Relaxed surfaces of LuCa7Pd8 (Pm-3m)

Miller indices refer to the conventional cell with roughly a = 7.0 Å. A slab's termination, or an adsorbate's site, needn't be the most stable one. Unless it was free, the lattice is the bulk crystal's, which may come from another functional.

A (110) slab (21 Ca, 3 Lu and 24 Pd atoms), relaxed in r2SCAN with the first 16 atoms held:
48
Lattice="6.9894 0 0 0 9.8845 0 0 0 27.698" pbc="T T F"
Pd 1.675 4.942 12.562
Pd 5.314 4.942 12.562
Ca 0 2.471 12.665
Ca 3.495 2.471 12.665
Ca 0 7.413 12.665
Ca 3.495 7.413 12.665
Pd 1.675 0 12.767
Pd 5.314 0 12.767
Lu 0 0 15.136
Ca 3.495 0 15.136
Pd 1.675 2.369 15.136
Pd 5.314 2.369 15.136
Ca 0 4.942 15.136
Ca 3.495 4.942 15.136
Pd 1.675 7.516 15.136
Pd 5.314 7.516 15.136
Ca 0 2.279 7.563
Ca 0 7.606 7.563
Ca 3.495 2.624 7.658
Ca 3.495 7.26 7.658
Pd 1.986 0 7.964
Pd 5.004 0 7.964
Pd 1.496 4.942 7.972
Pd 5.493 4.942 7.972
Pd 1.648 2.552 10.05
Pd 5.341 2.552 10.05
Pd 1.648 7.332 10.05
Pd 5.341 7.332 10.05
Ca 0 0 10.202
Lu 0 4.942 10.229
Ca 3.495 4.942 10.194
Ca 3.495 0 10.312
Ca 0 2.481 17.548
Ca 0 7.404 17.548
Pd 1.656 0 17.605
Pd 5.334 0 17.605
Ca 3.495 2.463 17.624
Ca 3.495 7.421 17.624
Pd 1.78 4.942 17.811
Pd 5.209 4.942 17.811
Pd 1.611 2.596 19.89
Pd 5.378 2.596 19.89
Pd 1.611 7.288 19.89
Pd 5.378 7.288 19.89
Lu 0 4.942 19.954
Ca 3.495 0 20.125
Ca 0 0 20.164
Ca 3.495 4.942 20.338

A (211) slab (28 Ca, 4 Lu and 32 Pd atoms), relaxed in r2SCAN with the first 24 atoms held:
64
Lattice="9.8845 0 0 0 12.106 0 0 0 26.6536" pbc="T T F"
Pd 2.574 9.038 11.841
Pd 7.311 9.038 11.841
Ca 2.471 0 11.9
Ca 7.413 0 11.9
Ca 2.471 6.053 11.9
Ca 7.413 6.053 11.9
Pd 2.369 3.068 11.959
Pd 7.516 3.068 11.959
Pd 4.942 7.104 13.209
Pd 0 1.134 13.327
Lu 0 4.035 13.327
Ca 4.942 4.035 13.327
Pd 0 6.936 13.327
Ca 0 10.088 13.327
Ca 4.942 10.088 13.327
Pd 4.942 0.967 13.445
Pd 2.369 5.002 14.694
Pd 7.516 5.002 14.694
Ca 2.471 2.018 14.754
Ca 7.413 2.018 14.754
Ca 2.471 8.071 14.754
Ca 7.413 8.071 14.754
Pd 2.574 11.139 14.813
Pd 7.311 11.139 14.813
Ca 0 6.605 7.628
Lu 0 0.473 7.781
Pd 0 3.356 8.044
Pd 0 9.732 7.979
Pd 4.942 6.402 8.44
Ca 2.617 4.226 8.869
Ca 7.267 4.226 8.869
Ca 2.645 10.239 8.859
Ca 7.239 10.239 8.859
Pd 2.197 1.159 9.186
Pd 7.687 1.159 9.186
Pd 2.43 7.258 9.233
Pd 7.454 7.258 9.233
Ca 4.942 1.802 10.319
Pd 0 5.225 10.338
Pd 0 11.348 10.284
Lu 4.942 7.978 10.526
Ca 0 2.25 10.606
Pd 4.942 4.84 10.624
Ca 0 8.278 10.563
Pd 4.942 10.837 10.598
Pd 0 3.282 15.962
Ca 4.942 5.797 16.018
Pd 0 9.297 16.029
Lu 4.942 11.862 16.086
Ca 0 0.252 16.339
Pd 4.942 8.893 16.303
Ca 0 6.287 16.385
Pd 4.942 2.63 16.508
Pd 2.778 0.787 17.404
Pd 7.106 0.787 17.404
Pd 2.712 6.872 17.381
Pd 7.172 6.872 17.381
Ca 2.411 3.835 17.647
Ca 7.473 3.835 17.647
Ca 2.305 9.894 17.731
Ca 7.58 9.894 17.731
Pd 4.942 10.58 18.556
Ca 4.942 7.65 18.997
Ca 4.942 1.196 19.236

A (111) slab (21 Ca, 3 Lu and 24 Pd atoms), relaxed in r2SCAN with the first 20 atoms held:
48
Lattice="9.8845 0 0 4.9422 8.5602 0 0 0 27.1787" pbc="T T F"
Pd 2.369 1.368 11.488
Pd 7.516 1.368 11.488
Pd 4.942 5.825 11.488
Pd 9.884 5.707 11.655
Ca 4.942 2.853 12.539
Ca 9.884 2.853 12.539
Ca 7.413 7.134 12.539
Ca 12.356 7.134 12.539
Pd 0 0 13.422
Pd 7.516 4.339 13.589
Pd 12.253 4.339 13.589
Pd 9.884 8.442 13.589
Ca 2.471 1.427 14.556
Ca 7.413 1.427 14.556
Ca 4.942 5.707 14.556
Lu 9.884 5.707 14.556
Pd 9.884 2.972 15.523
Pd 7.516 7.074 15.523
Pd 12.253 7.074 15.523
Pd 4.942 2.853 15.691
Pd 0 0 7.987
Ca 2.462 1.421 8.406
Ca 7.422 1.421 8.406
Ca 4.942 5.717 8.406
Ca 9.884 5.707 8.593
Pd 9.884 2.719 9.56
Pd 4.942 2.853 9.605
Pd 7.297 7.201 9.56
Pd 12.472 7.201 9.56
Lu 0 0 10.602
Ca 7.415 4.281 10.586
Ca 12.354 4.281 10.586
Ca 9.884 8.558 10.586
Ca 7.416 4.282 16.511
Ca 12.353 4.282 16.511
Ca 9.884 8.557 16.511
Ca 0 0 16.592
Pd 9.884 5.707 17.399
Pd 2.544 1.469 17.705
Pd 7.34 1.469 17.705
Pd 4.942 5.622 17.705
Lu 4.942 2.853 18.561
Ca 9.884 2.98 18.74
Ca 7.523 7.07 18.74
Ca 12.246 7.07 18.74
Pd 4.942 0.258 19.212
Pd 2.695 4.151 19.212
Pd 7.19 4.151 19.212

A (221) slab (35 Ca, 5 Lu and 40 Pd atoms), relaxed in r2SCAN with the first 28 atoms held:
80
Lattice="9.8845 0 0 4.9422 14.8267 0 0 0 26.7924" pbc="T T F"
Ca 0 0 11.673
Ca 4.942 0 11.673
Ca 2.471 7.413 11.673
Ca 7.413 7.413 11.673
Pd 4.942 9.163 12.183
Pd 2.369 1.716 12.28
Pd 7.516 1.716 12.28
Pd 9.884 9.095 12.376
Ca 4.942 3.295 12.838
Lu 9.884 3.295 12.838
Ca 7.413 10.708 12.838
Ca 12.356 10.708 12.838
Pd 4.942 12.321 13.3
Pd 2.369 4.874 13.396
Pd 7.516 4.874 13.396
Pd 9.884 12.253 13.493
Ca 4.942 6.59 14.003
Ca 9.884 6.59 14.003
Ca 7.413 14.003 14.003
Ca 12.356 14.003 14.003
Pd 9.884 0.926 14.513
Pd 7.516 8.305 14.609
Pd 12.253 8.305 14.609
Pd 4.942 0.858 14.706
Ca 2.471 2.471 15.168
Ca 7.413 2.471 15.168
Ca 4.942 9.884 15.168
Lu 9.884 9.884 15.168
Pd 2.679 3.567 7.918
Pd 7.205 3.567 7.918
Pd 4.942 11.007 8.013
Ca 9.884 4.697 8.11
Ca 7.504 12.178 8.111
Ca 12.265 12.178 8.111
Lu 4.942 4.864 8.339
Pd 2.549 6.362 8.906
Pd 7.336 6.362 8.906
Pd 4.942 13.709 8.946
Ca 4.942 8.323 9.023
Pd 9.884 13.912 9.009
Ca 2.379 0.884 9.111
Ca 7.505 0.884 9.111
Ca 9.884 8.231 9.243
Pd 4.942 2.416 9.683
Pd 7.303 9.926 9.979
Pd 12.466 9.926 9.979
Pd 9.884 2.518 10.144
Ca 2.504 4.09 10.623
Ca 7.381 4.09 10.623
Lu 4.942 11.541 10.608
Ca 9.884 11.51 10.629
Pd 4.942 5.895 10.931
Pd 7.352 13.162 10.897
Pd 12.417 13.162 10.897
Pd 9.884 5.684 11.046
Pd 9.884 4.019 15.738
Pd 4.942 4.031 15.929
Pd 7.478 11.37 15.885
Pd 12.291 11.37 15.885
Ca 2.464 5.762 16.212
Ca 7.42 5.762 16.212
Ca 4.942 13.211 16.198
Ca 9.884 13.17 16.228
Pd 4.942 7.393 16.824
Pd 9.884 7.541 16.807
Pd 2.59 0.111 16.952
Pd 7.294 0.111 16.952
Lu 4.942 1.652 17.54
Ca 9.884 1.585 17.644
Ca 7.381 8.986 17.7
Ca 12.388 8.986 17.7
Pd 9.884 10.735 17.777
Pd 4.942 10.895 17.845
Pd 2.58 3.346 17.877
Pd 7.304 3.346 17.877
Ca 9.884 5.065 18.537
Ca 4.942 5.07 18.653
Ca 7.467 12.53 18.666
Ca 12.302 12.53 18.666
Pd 9.884 14.11 18.817
